Relaxed structures from a DFT study of Al(CH3CH(CH2)CH3)2Cl adsorbed on Al-terminated RuAl(100)

They can include metastable forms and reference structures, such as a clean host or a free molecule. Learned potentials proposed many of the starting structures, and made any amorphous part.

A slab (Al73C8ClH18Ru54), relaxed in rev-vdW-DF2 with the first 72 atoms held:
154
Lattice="12.6974 0 0 0 12.6974 0 0 0 27.5" pbc="T T F"
Al 0 0 6
Al 4.233 0 6
Al 8.465 0 6
Al 2.116 2.116 6
Al 6.349 2.116 6
Al 10.581 2.116 6
Al 0 4.233 6
Al 4.233 4.233 6
Al 8.465 4.233 6
Al 2.116 6.349 6
Al 6.349 6.349 6
Al 10.581 6.349 6
Al 0 8.465 6
Al 4.233 8.465 6
Al 8.465 8.465 6
Al 2.116 10.581 6
Al 6.349 10.581 6
Al 10.581 10.581 6
Ru 2.116 0 7.496
Ru 6.349 0 7.496
Ru 10.581 0 7.496
Ru 0 2.116 7.496
Ru 4.233 2.116 7.496
Ru 8.465 2.116 7.496
Ru 2.116 4.233 7.496
Ru 6.349 4.233 7.496
Ru 10.581 4.233 7.496
Ru 0 6.349 7.496
Ru 4.233 6.349 7.496
Ru 8.465 6.349 7.496
Ru 2.116 8.465 7.496
Ru 6.349 8.465 7.496
Ru 10.581 8.465 7.496
Ru 0 10.581 7.496
Ru 4.233 10.581 7.496
Ru 8.465 10.581 7.496
Al 0 0 8.993
Al 4.233 0 8.993
Al 8.465 0 8.993
Al 2.116 2.116 8.993
Al 6.349 2.116 8.993
Al 10.581 2.116 8.993
Al 0 4.233 8.993
Al 4.233 4.233 8.993
Al 8.465 4.233 8.993
Al 2.116 6.349 8.993
Al 6.349 6.349 8.993
Al 10.581 6.349 8.993
Al 0 8.465 8.993
Al 4.233 8.465 8.993
Al 8.465 8.465 8.993
Al 2.116 10.581 8.993
Al 6.349 10.581 8.993
Al 10.581 10.581 8.993
Ru 2.116 0 10.489
Ru 6.349 0 10.489
Ru 10.581 0 10.489
Ru 0 2.116 10.489
Ru 4.233 2.116 10.489
Ru 8.465 2.116 10.489
Ru 2.116 4.233 10.489
Ru 6.349 4.233 10.489
Ru 10.581 4.233 10.489
Ru 0 6.349 10.489
Ru 4.233 6.349 10.489
Ru 8.465 6.349 10.489
Ru 2.116 8.465 10.489
Ru 6.349 8.465 10.489
Ru 10.581 8.465 10.489
Ru 0 10.581 10.489
Ru 4.233 10.581 10.489
Ru 8.465 10.581 10.489
Al 2.122 2.117 11.94
Al 2.116 6.349 11.949
Al 10.582 6.343 11.949
Al 0.002 8.466 11.95
Al 8.463 8.462 11.942
Al 10.584 10.583 11.944
Al -0.001 12.693 11.946
Al 4.235 12.695 11.949
Al 8.462 0.031 11.977
Al 6.382 2.122 11.995
Al 10.551 2.122 11.978
Al 4.242 4.235 11.954
Al 8.461 4.2 11.999
Al 12.688 4.236 11.952
Al 6.347 6.338 11.954
Al 4.232 8.466 11.95
Al 2.116 10.58 11.951
Al 6.346 10.587 11.95
Ru 2.112 -0.001 13.527
Ru 6.352 0.017 13.523
Ru 10.574 0.003 13.506
Ru 0.027 2.116 13.495
Ru 4.226 2.116 13.501
Ru 2.111 4.233 13.532
Ru 10.559 4.231 13.539
Ru 0.006 6.351 13.514
Ru 4.228 6.353 13.511
Ru 8.464 6.359 13.503
Ru 2.115 8.466 13.532
Ru 6.347 8.469 13.529
Ru 10.582 8.473 13.519
Ru 0 10.581 13.52
Ru 4.231 10.579 13.516
Ru 8.465 10.563 13.5
Ru 6.363 4.216 13.553
Ru 8.453 2.136 13.984
Al 10.594 6.361 14.746
Al 2.135 2.115 14.771
Al 10.723 2.104 14.793
Al 4.238 4.239 14.756
Al 12.681 4.238 14.767
Al 2.119 6.349 14.773
Al 6.337 6.343 14.756
Al 4.233 8.464 14.773
Al 8.466 8.456 14.771
Al 12.695 8.465 14.77
Al 2.117 10.583 14.771
Al 6.344 10.597 14.763
Al 10.585 10.59 14.767
Al 8.463 12.58 14.806
Al 4.232 12.69 14.757
Al 12.688 12.691 14.767
Al 6.192 2.103 14.938
Al 8.446 4.4 14.952
Al 8.488 2.378 16.601
H 8.828 5.404 16.779
Cl 6.261 2.028 17.319
C 8.781 4.397 17.256
H 7.701 12.147 17.409
H 10.46 0.919 17.504
H 9.848 4.212 17.49
H 6.056 4.85 17.556
H 9.287 11.37 17.701
H 6.903 6.393 17.868
C 9.603 1.434 17.988
C 8.44 11.885 18.189
C 6.684 5.39 18.28
H 10.059 2.239 18.596
C 7.988 4.641 18.562
C 8.926 0.428 18.938
H 7.953 11.161 18.862
H 7.728 3.672 19.027
H 6.097 5.532 19.2
H 9.132 6.4 19.151
H 8.043 0.915 19.393
C 8.845 5.419 19.567
H 10.769 12.22 19.664
H 9.769 4.874 19.81
C 9.872 0.018 20.073
H 8.297 5.597 20.506
H 10.207 0.894 20.647
H 9.387 12.014 20.771

A slab (Al73C8ClH18Ru54), relaxed in rev-vdW-DF2 with the first 72 atoms held:
154
Lattice="12.6974 0 0 0 12.6974 0 0 0 27.5" pbc="T T F"
Al 0 0 6
Al 4.233 0 6
Al 8.465 0 6
Al 2.116 2.116 6
Al 6.349 2.116 6
Al 10.581 2.116 6
Al 0 4.233 6
Al 4.233 4.233 6
Al 8.465 4.233 6
Al 2.116 6.349 6
Al 6.349 6.349 6
Al 10.581 6.349 6
Al 0 8.465 6
Al 4.233 8.465 6
Al 8.465 8.465 6
Al 2.116 10.581 6
Al 6.349 10.581 6
Al 10.581 10.581 6
Ru 2.116 0 7.496
Ru 6.349 0 7.496
Ru 10.581 0 7.496
Ru 0 2.116 7.496
Ru 4.233 2.116 7.496
Ru 8.465 2.116 7.496
Ru 2.116 4.233 7.496
Ru 6.349 4.233 7.496
Ru 10.581 4.233 7.496
Ru 0 6.349 7.496
Ru 4.233 6.349 7.496
Ru 8.465 6.349 7.496
Ru 2.116 8.465 7.496
Ru 6.349 8.465 7.496
Ru 10.581 8.465 7.496
Ru 0 10.581 7.496
Ru 4.233 10.581 7.496
Ru 8.465 10.581 7.496
Al 0 0 8.993
Al 4.233 0 8.993
Al 8.465 0 8.993
Al 2.116 2.116 8.993
Al 6.349 2.116 8.993
Al 10.581 2.116 8.993
Al 0 4.233 8.993
Al 4.233 4.233 8.993
Al 8.465 4.233 8.993
Al 2.116 6.349 8.993
Al 6.349 6.349 8.993
Al 10.581 6.349 8.993
Al 0 8.465 8.993
Al 4.233 8.465 8.993
Al 8.465 8.465 8.993
Al 2.116 10.581 8.993
Al 6.349 10.581 8.993
Al 10.581 10.581 8.993
Ru 2.116 0 10.489
Ru 6.349 0 10.489
Ru 10.581 0 10.489
Ru 0 2.116 10.489
Ru 4.233 2.116 10.489
Ru 8.465 2.116 10.489
Ru 2.116 4.233 10.489
Ru 6.349 4.233 10.489
Ru 10.581 4.233 10.489
Ru 0 6.349 10.489
Ru 4.233 6.349 10.489
Ru 8.465 6.349 10.489
Ru 2.116 8.465 10.489
Ru 6.349 8.465 10.489
Ru 10.581 8.465 10.489
Ru 0 10.581 10.489
Ru 4.233 10.581 10.489
Ru 8.465 10.581 10.489
Al 8.467 0.002 11.943
Al 2.121 2.114 11.95
Al 10.58 2.112 11.944
Al 0.006 4.233 11.939
Al 8.465 8.458 11.95
Al 12.695 8.465 11.949
Al 2.114 10.584 11.949
Al 6.348 10.576 11.942
Al 10.583 10.581 11.95
Al 0.001 -0.001 11.95
Al 4.228 0.009 11.951
Al 6.344 2.147 11.979
Al 4.265 4.236 11.997
Al 8.434 4.237 11.978
Al 6.347 6.317 12.002
Al 2.127 6.351 11.953
Al 10.572 6.354 11.951
Al 4.232 8.455 11.953
Ru 2.115 -0.001 13.518
Ru 10.583 -0.001 13.515
Ru 4.237 2.136 13.533
Ru 8.457 2.121 13.509
Ru 12.694 2.116 13.525
Ru 2.108 4.233 13.5
Ru 10.609 4.232 13.49
Ru 4.251 6.332 13.547
Ru 8.443 6.342 13.538
Ru 12.695 6.35 13.532
Ru 2.108 8.47 13.507
Ru 6.346 8.471 13.513
Ru 10.583 8.466 13.517
Ru 4.23 10.588 13.523
Ru 8.465 10.584 13.518
Ru 12.696 10.582 13.532
Ru 6.347 12.679 13.499
Ru 6.333 4.256 14.009
Al 4.216 8.463 14.747
Al 8.475 8.473 14.75
Al 4.228 0.015 14.768
Al 8.471 0.002 14.754
Al 12.696 0.002 14.772
Al 6.347 1.994 14.813
Al 2.114 2.111 14.759
Al 10.573 2.111 14.762
Al 0.017 4.231 14.771
Al 8.61 4.221 14.795
Al 2.127 6.358 14.754
Al 10.567 6.352 14.761
Al 12.696 8.465 14.772
Al 2.117 10.582 14.77
Al 6.348 10.572 14.768
Al 10.576 10.582 14.772
Al 4.064 4.228 14.939
Al 6.35 6.531 14.979
Al 6.354 4.501 16.58
H 6.916 1.599 16.95
H 7.908 8.064 16.87
H 5.452 7.219 17.114
Cl 4.106 4.248 17.327
C 6.356 6.598 17.273
H 9.283 1.416 17.646
H 9.093 6 17.575
H 8.496 3.678 17.732
C 7.513 7.496 17.75
C 7.424 3.484 17.936
C 7.194 1.961 17.978
H 6.042 6.017 18.167
H 8.295 0.1 18.34
C 8.463 1.19 18.348
C 8.69 6.708 18.317
H 6.221 9.171 18.291
H 5.1 2.064 18.61
H 9.506 7.384 18.616
C 7.021 8.559 18.737
H 5.865 0.473 18.854
C 6.034 1.561 18.891
H 7.244 3.909 18.942
H 7.839 9.232 19.041
H 8.385 6.13 19.205
H 8.798 1.476 19.359
H 6.614 8.084 19.645
H 6.265 1.831 19.934

A slab (Al73C8ClH18Ru54), relaxed in rev-vdW-DF2 with the first 72 atoms held:
154
Lattice="12.6974 0 0 0 12.6974 0 0 0 27.5" pbc="T T F"
Al 0 0 6
Al 4.233 0 6
Al 8.465 0 6
Al 2.116 2.116 6
Al 6.349 2.116 6
Al 10.581 2.116 6
Al 0 4.233 6
Al 4.233 4.233 6
Al 8.465 4.233 6
Al 2.116 6.349 6
Al 6.349 6.349 6
Al 10.581 6.349 6
Al 0 8.465 6
Al 4.233 8.465 6
Al 8.465 8.465 6
Al 2.116 10.581 6
Al 6.349 10.581 6
Al 10.581 10.581 6
Ru 2.116 0 7.496
Ru 6.349 0 7.496
Ru 10.581 0 7.496
Ru 0 2.116 7.496
Ru 4.233 2.116 7.496
Ru 8.465 2.116 7.496
Ru 2.116 4.233 7.496
Ru 6.349 4.233 7.496
Ru 10.581 4.233 7.496
Ru 0 6.349 7.496
Ru 4.233 6.349 7.496
Ru 8.465 6.349 7.496
Ru 2.116 8.465 7.496
Ru 6.349 8.465 7.496
Ru 10.581 8.465 7.496
Ru 0 10.581 7.496
Ru 4.233 10.581 7.496
Ru 8.465 10.581 7.496
Al 0 0 8.993
Al 4.233 0 8.993
Al 8.465 0 8.993
Al 2.116 2.116 8.993
Al 6.349 2.116 8.993
Al 10.581 2.116 8.993
Al 0 4.233 8.993
Al 4.233 4.233 8.993
Al 8.465 4.233 8.993
Al 2.116 6.349 8.993
Al 6.349 6.349 8.993
Al 10.581 6.349 8.993
Al 0 8.465 8.993
Al 4.233 8.465 8.993
Al 8.465 8.465 8.993
Al 2.116 10.581 8.993
Al 6.349 10.581 8.993
Al 10.581 10.581 8.993
Ru 2.116 0 10.489
Ru 6.349 0 10.489
Ru 10.581 0 10.489
Ru 0 2.116 10.489
Ru 4.233 2.116 10.489
Ru 8.465 2.116 10.489
Ru 2.116 4.233 10.489
Ru 6.349 4.233 10.489
Ru 10.581 4.233 10.489
Ru 0 6.349 10.489
Ru 4.233 6.349 10.489
Ru 8.465 6.349 10.489
Ru 2.116 8.465 10.489
Ru 6.349 8.465 10.489
Ru 10.581 8.465 10.489
Ru 0 10.581 10.489
Ru 4.233 10.581 10.489
Ru 8.465 10.581 10.489
Al 4.229 0.002 11.944
Al 8.462 4.229 11.947
Al 2.117 6.349 11.95
Al 10.582 6.345 11.938
Al 8.461 8.467 11.944
Al 2.113 10.581 11.949
Al 6.35 10.579 11.946
Al 8.495 0.004 11.977
Al 12.666 0.005 11.997
Al 2.106 2.118 11.957
Al 6.352 2.119 11.951
Al 10.587 2.084 11.996
Al 0.004 4.222 11.954
Al 4.233 4.233 11.951
Al 6.347 6.35 11.951
Al 0.004 8.473 11.95
Al 4.234 8.463 11.95
Al 10.586 10.611 11.976
Ru 2.121 0.001 13.508
Ru 6.332 0.001 13.507
Ru 4.235 2.117 13.533
Ru 8.478 2.111 13.521
Ru 2.12 4.237 13.512
Ru 6.345 4.234 13.516
Ru 10.58 4.244 13.496
Ru 4.233 6.35 13.533
Ru 0.001 6.353 13.531
Ru 8.464 6.353 13.522
Ru 10.581 8.439 13.494
Ru 2.118 8.46 13.513
Ru 6.349 8.466 13.521
Ru 0 10.601 13.531
Ru 4.241 10.58 13.521
Ru 8.468 10.591 13.504
Ru 12.68 2.1 13.559
Ru 10.6 0.017 13.98
Al 2.127 10.568 14.75
Al 8.349 0.002 14.813
Al 2.11 2.127 14.763
Al 6.364 2.124 14.769
Al 0.005 4.228 14.758
Al 4.231 4.231 14.774
Al 8.458 4.235 14.751
Al 2.116 6.347 14.773
Al 6.351 6.349 14.771
Al 10.579 6.333 14.771
Al 0.004 8.481 14.766
Al 4.232 8.468 14.772
Al 8.461 8.472 14.757
Al 10.579 10.447 14.786
Al 6.359 10.577 14.771
Al 4.219 12.695 14.768
Al 0.154 0.009 14.948
Al 10.561 2.284 14.93
Al 10.797 0.029 16.617
H 0.951 12.106 16.763
H 9.056 9.985 17.035
Cl 10.436 2.292 17.28
C 0.087 12.539 17.323
H 2.709 0.804 17.458
H 0.493 1.933 17.746
H 8.528 12.369 17.697
H 11.399 9.769 17.804
H 12.524 11.656 17.942
C 9.511 11.899 17.92
C 9.306 10.381 18.044
C 0.664 0.953 18.232
C 2.176 0.784 18.425
C 10.567 9.655 18.519
H 10.384 8.576 18.639
H 7.193 10.521 18.579
C 8.115 10.045 18.949
H 9.784 12.304 18.916
H 2.4 12.515 18.909
H 7.941 8.959 19.005
H 2.593 1.586 19.054
H 11.58 1.113 19.505
H 10.903 10.052 19.492
C 12.665 0.972 19.596
H 8.293 10.414 19.973
H 0.145 0.021 20.125
H 0.36 1.787 20.224

A slab (Al73C8ClH18Ru54), relaxed in rev-vdW-DF2 with the first 72 atoms held:
154
Lattice="12.6974 0 0 0 12.6974 0 0 0 27.5" pbc="T T F"
Al 0 0 6
Al 4.233 0 6
Al 8.465 0 6
Al 2.116 2.116 6
Al 6.349 2.116 6
Al 10.581 2.116 6
Al 0 4.233 6
Al 4.233 4.233 6
Al 8.465 4.233 6
Al 2.116 6.349 6
Al 6.349 6.349 6
Al 10.581 6.349 6
Al 0 8.465 6
Al 4.233 8.465 6
Al 8.465 8.465 6
Al 2.116 10.581 6
Al 6.349 10.581 6
Al 10.581 10.581 6
Ru 2.116 0 7.496
Ru 6.349 0 7.496
Ru 10.581 0 7.496
Ru 0 2.116 7.496
Ru 4.233 2.116 7.496
Ru 8.465 2.116 7.496
Ru 2.116 4.233 7.496
Ru 6.349 4.233 7.496
Ru 10.581 4.233 7.496
Ru 0 6.349 7.496
Ru 4.233 6.349 7.496
Ru 8.465 6.349 7.496
Ru 2.116 8.465 7.496
Ru 6.349 8.465 7.496
Ru 10.581 8.465 7.496
Ru 0 10.581 7.496
Ru 4.233 10.581 7.496
Ru 8.465 10.581 7.496
Al 0 0 8.993
Al 4.233 0 8.993
Al 8.465 0 8.993
Al 2.116 2.116 8.993
Al 6.349 2.116 8.993
Al 10.581 2.116 8.993
Al 0 4.233 8.993
Al 4.233 4.233 8.993
Al 8.465 4.233 8.993
Al 2.116 6.349 8.993
Al 6.349 6.349 8.993
Al 10.581 6.349 8.993
Al 0 8.465 8.993
Al 4.233 8.465 8.993
Al 8.465 8.465 8.993
Al 2.116 10.581 8.993
Al 6.349 10.581 8.993
Al 10.581 10.581 8.993
Ru 2.116 0 10.489
Ru 6.349 0 10.489
Ru 10.581 0 10.489
Ru 0 2.116 10.489
Ru 4.233 2.116 10.489
Ru 8.465 2.116 10.489
Ru 2.116 4.233 10.489
Ru 6.349 4.233 10.489
Ru 10.581 4.233 10.489
Ru 0 6.349 10.489
Ru 4.233 6.349 10.489
Ru 8.465 6.349 10.489
Ru 2.116 8.465 10.489
Ru 6.349 8.465 10.489
Ru 10.581 8.465 10.489
Ru 0 10.581 10.489
Ru 4.233 10.581 10.489
Ru 8.465 10.581 10.489
Al 10.578 2.112 11.949
Al 0.001 4.229 11.939
Al 4.233 4.232 11.949
Al 6.349 6.346 11.949
Al 10.578 6.351 11.945
Al 4.225 8.464 11.949
Al 8.468 8.463 11.943
Al 6.346 10.583 11.941
Al 4.223 0.002 11.954
Al 8.471 0.003 11.952
Al 2.119 2.106 11.953
Al 6.35 2.116 11.95
Al 8.464 4.232 11.95
Al 2.12 6.358 11.952
Al 0.005 8.496 11.979
Al 2.084 10.584 11.999
Al 10.612 10.585 11.98
Al 0.004 12.664 11.996
Ru 6.352 0.001 13.53
Ru -0.001 2.126 13.496
Ru 4.237 2.12 13.512
Ru 8.462 2.117 13.518
Ru 2.117 4.238 13.53
Ru 6.349 4.233 13.531
Ru 10.58 4.237 13.525
Ru 0 6.324 13.495
Ru 4.234 6.342 13.513
Ru 8.464 6.347 13.516
Ru 2.111 8.487 13.541
Ru 6.354 8.463 13.516
Ru 10.585 8.473 13.509
Ru 4.244 10.582 13.505
Ru 8.447 10.582 13.501
Ru 10.597 12.693 13.53
Ru 2.1 12.681 13.551
Ru 0.019 10.599 14
Al 4.243 8.45 14.746
Al 4.226 0.01 14.757
Al 8.479 0.004 14.769
Al 2.123 2.112 14.752
Al 6.347 2.115 14.773
Al 10.574 2.119 14.756
Al 4.232 4.23 14.772
Al 8.467 4.233 14.771
Al 12.696 4.216 14.77
Al 2.122 6.365 14.767
Al 6.35 6.351 14.769
Al 10.576 6.358 14.763
Al 12.682 8.328 14.799
Al 8.469 8.458 14.756
Al 6.34 10.578 14.771
Al 10.46 10.583 14.818
Al 12.688 0.17 14.933
Al 2.288 10.593 14.95
Al 0.269 10.604 16.604
H 3.231 10.1 16.803
H 10.022 10.031 16.971
Cl 12.671 0.147 17.311
C 2.242 10.249 17.296
H 2.829 0.267 17.499
H 1.985 9.207 17.581
H 9.86 7.655 17.662
H 12.121 8.463 17.688
H 4.342 12.053 17.781
C 11.918 9.529 17.928
C 10.397 9.747 17.993
C 3.365 12.33 18.221
C 9.636 8.473 18.367
H 8.545 8.635 18.37
C 2.564 11.073 18.565
H 10.509 11.837 18.638
H 12.356 9.677 18.935
C 10.008 10.901 18.919
H 8.92 11.072 18.899
H 1.622 11.395 19.044
H 3.568 0.236 19.119
H 4.284 9.867 19.148
H 9.933 8.137 19.374
C 3.329 10.213 19.578
H 2.748 9.324 19.865
H 10.293 10.662 19.957
H 3.557 10.782 20.494
